Relaxed structures: P4/nmm LaOCl(001) on Fm-3m PbS(100)

5 cells of LaOCl(001) on 5 of PbS(100), with [1-20] along [01-3]; the film is strained by +2.5% and +2.5% in the plane and −2.7% along its normal. The learned potential PET-MAD placed the film on the substrate, for up to three pairs of terminations. DFT then relaxed up to 6 Å on each side of the interface, with the rest of the substrate held and the rest of the film rigid, and the same atoms of each slab alone.

The interface (30 Cl, 30 La, 30 O, 40 Pb and 40 S atoms), relaxed in r2SCAN+rVV10:
170
Lattice="4.2033 8.4066 0 -8.4066 4.2033 0 0 0 56" pbc="T T F"
Pb -2.097 2.104 6.786
S -8.4 4.211 6.832
S -4.197 4.211 6.832
S 0.006 4.211 6.832
Pb -6.3 6.307 6.786
Pb -2.097 6.307 6.786
Pb 2.106 6.307 6.786
S -4.197 8.414 6.832
S 0.006 8.414 6.832
Pb -2.097 10.511 6.786
S -2.096 2.099 9.563
Pb -4.201 4.201 9.607
Pb 0.003 4.201 9.607
S -6.3 6.302 9.563
S -2.096 6.302 9.563
S 2.107 6.302 9.563
Pb -4.201 8.404 9.607
Pb 0.003 8.404 9.607
S -2.096 10.505 9.563
Pb -4.201 12.607 9.607
S 0 0 12.716
Pb -2.102 2.102 12.716
S -4.203 4.203 12.716
S 0 4.203 12.716
Pb -6.305 6.305 12.716
Pb -2.102 6.305 12.716
Pb 2.102 6.305 12.716
S -4.203 8.407 12.716
S 0 8.407 12.716
Pb -2.102 10.508 12.716
Pb 0 0 15.688
S -2.102 2.102 15.688
Pb -4.203 4.203 15.688
Pb 0 4.203 15.688
S -6.305 6.305 15.688
S -2.102 6.305 15.688
S 2.102 6.305 15.688
Pb -4.203 8.407 15.688
Pb 0 8.407 15.688
S -2.102 10.508 15.688
S 0 0 18.66
Pb -2.102 2.102 18.66
S -4.203 4.203 18.66
S 0 4.203 18.66
Pb -6.305 6.305 18.66
Pb -2.102 6.305 18.66
Pb 2.102 6.305 18.66
S -4.203 8.407 18.66
S 0 8.407 18.66
Pb -2.102 10.508 18.66
Pb 0 0 21.633
S -2.102 2.102 21.633
Pb -4.203 4.203 21.633
Pb 0 4.203 21.633
S -6.305 6.305 21.633
S -2.102 6.305 21.633
S 2.102 6.305 21.633
Pb -4.203 8.407 21.633
Pb 0 8.407 21.633
S -2.102 10.508 21.633
Pb -2.095 2.103 24.729
S -4.193 4.192 24.707
S -0.007 4.208 24.733
Pb -6.301 6.302 24.676
Pb -2.106 6.301 24.71
Pb 2.106 6.296 24.723
S -4.197 8.416 24.692
S 4.194 8.399 24.748
Pb -2.103 10.51 24.718
S 0.005 8.409 24.828
S -6.294 6.302 27.419
Pb -0.021 0.017 27.537
Pb -4.223 4.167 27.512
Pb 0.013 4.212 27.53
S -2.117 6.322 27.505
S 2.093 6.289 27.539
Pb -4.177 8.392 27.501
S -2.099 10.524 27.523
S -2.085 2.107 27.554
Pb 0.013 8.384 27.585
Cl -4.138 3.064 30.71
Cl -0.664 5.494 30.721
Cl 2.643 8.112 30.719
Cl -3.317 8.838 30.708
Cl -6.68 6.382 30.792
La -1.164 2.593 32.055
La 2.188 5.115 32.059
La -3.695 5.959 32.066
La -0.324 8.478 32.067
La -2.853 11.851 32.065
O 0.086 0.91 33.242
O 0.51 3.861 33.245
O -2.431 4.279 33.218
O -5.373 4.693 33.232
O 0.936 6.806 33.221
O -2.005 7.216 33.213
O -4.949 7.638 33.233
O 1.345 9.745 33.217
O -1.593 10.157 33.209
O -4.53 10.58 33.217
La -4.111 3.017 34.382
La -0.748 5.535 34.384
La -6.636 6.381 34.386
La 2.615 8.06 34.385
La -3.273 8.901 34.381
Cl -1.17 2.595 35.695
Cl 2.193 5.117 35.695
Cl -3.692 5.958 35.695
Cl -0.329 8.48 35.695
Cl -2.851 11.843 35.695
Cl -4.112 3.018 37.465
Cl -0.749 5.54 37.465
Cl -6.634 6.381 37.465
Cl 2.614 8.062 37.465
Cl -3.271 8.903 37.465
La -1.171 2.598 38.771
La 2.191 5.12 38.771
La -3.693 5.961 38.771
La -0.331 8.483 38.771
La -2.853 11.845 38.771
O 0.089 0.916 39.934
O 0.509 3.859 39.93
O -2.433 4.279 39.934
O -5.376 4.7 39.93
O 0.929 6.8 39.934
O -2.013 7.222 39.93
O -4.955 7.641 39.934
O 1.349 9.744 39.93
O -1.592 10.163 39.934
O -4.535 10.584 39.93
La -4.113 3.02 41.092
La -0.75 5.542 41.092
La -6.635 6.382 41.092
La 2.613 8.064 41.092
La -3.272 8.904 41.092
Cl -1.17 2.595 42.399
Cl 2.193 5.117 42.399
Cl -3.692 5.958 42.399
Cl -0.329 8.48 42.399
Cl -2.851 11.843 42.399
Cl -4.112 3.018 44.169
Cl -0.749 5.54 44.169
Cl -6.634 6.381 44.169
Cl 2.614 8.062 44.169
Cl -3.271 8.903 44.169
La -1.17 2.6 45.501
La 2.193 5.122 45.501
La -3.692 5.963 45.501
La -0.329 8.485 45.501
La -2.851 11.848 45.501
O 0.094 0.917 46.653
O 0.513 3.86 46.652
O -2.428 4.279 46.653
O -5.372 4.7 46.652
O 0.935 6.801 46.653
O -2.009 7.223 46.652
O -4.95 7.642 46.653
O 1.354 9.745 46.652
O -1.587 10.164 46.653
O -4.531 10.585 46.652
La -4.11 3.021 47.813
La -0.748 5.542 47.813
La -6.632 6.383 47.813
La 2.615 8.064 47.813
La -3.27 8.905 47.813
Cl -1.169 2.595 49.194
Cl 2.193 5.118 49.194
Cl -3.691 5.958 49.194
Cl -0.329 8.48 49.194
Cl -2.851 11.843 49.194

The strained slab of P4/nmm LaOCl(001) alone (30 Cl, 30 La and 30 O atoms), relaxed in r2SCAN+rVV10:
90
Lattice="4.2033 8.4066 0 -8.4066 4.2033 0 0 0 32" pbc="T T F"
Cl -4.111 3.014 6.762
Cl -0.747 5.535 6.761
Cl -6.633 6.374 6.761
Cl 2.613 8.058 6.762
Cl -3.271 8.896 6.762
La -1.168 2.597 8.13
La 2.195 5.119 8.129
La -3.69 5.96 8.129
La -0.327 8.481 8.129
La -2.849 11.845 8.129
O 0.093 0.914 9.291
O 0.513 3.856 9.291
O -2.429 4.277 9.292
O -5.372 4.697 9.292
O 0.933 6.799 9.292
O -2.009 7.219 9.292
O -4.951 7.639 9.291
O 1.354 9.741 9.292
O -1.588 10.162 9.291
O -4.531 10.582 9.291
La -4.111 3.016 10.452
La -0.748 5.539 10.452
La -6.632 6.38 10.453
La 2.615 8.06 10.452
La -3.269 8.902 10.452
Cl -1.169 2.594 11.765
Cl 2.193 5.116 11.765
Cl -3.691 5.957 11.765
Cl -0.328 8.479 11.765
Cl -2.85 11.842 11.765
Cl -4.111 3.017 13.536
Cl -0.749 5.539 13.536
Cl -6.633 6.38 13.536
Cl 2.614 8.061 13.536
Cl -3.271 8.902 13.536
La -1.171 2.597 14.841
La 2.192 5.119 14.841
La -3.693 5.96 14.841
La -0.33 8.482 14.841
La -2.852 11.845 14.841
O 0.089 0.915 16.004
O 0.509 3.858 16
O -2.433 4.277 16.004
O -5.375 4.699 16
O 0.93 6.8 16.004
O -2.013 7.221 16
O -4.955 7.64 16.004
O 1.35 9.743 16
O -1.592 10.162 16.004
O -4.535 10.583 16
La -4.112 3.019 17.162
La -0.749 5.541 17.162
La -6.634 6.381 17.162
La 2.613 8.063 17.162
La -3.271 8.903 17.162
Cl -1.169 2.594 18.469
Cl 2.193 5.116 18.469
Cl -3.691 5.957 18.469
Cl -0.328 8.479 18.469
Cl -2.85 11.842 18.469
Cl -4.111 3.017 20.24
Cl -0.749 5.539 20.24
Cl -6.633 6.38 20.24
Cl 2.614 8.061 20.24
Cl -3.271 8.902 20.24
La -1.169 2.599 21.571
La 2.193 5.121 21.571
La -3.691 5.962 21.571
La -0.329 8.484 21.571
La -2.851 11.847 21.571
O 0.095 0.916 22.723
O 0.514 3.859 22.723
O -2.427 4.278 22.723
O -5.371 4.699 22.723
O 0.935 6.8 22.723
O -2.008 7.221 22.723
O -4.949 7.641 22.723
O 1.354 9.743 22.723
O -1.586 10.163 22.723
O -4.53 10.584 22.723
La -4.11 3.019 23.883
La -0.747 5.541 23.883
La -6.632 6.382 23.883
La 2.615 8.063 23.883
La -3.269 8.904 23.883
Cl -1.169 2.595 25.264
Cl 2.194 5.117 25.264
Cl -3.691 5.957 25.264
Cl -0.328 8.479 25.264
Cl -2.85 11.842 25.264
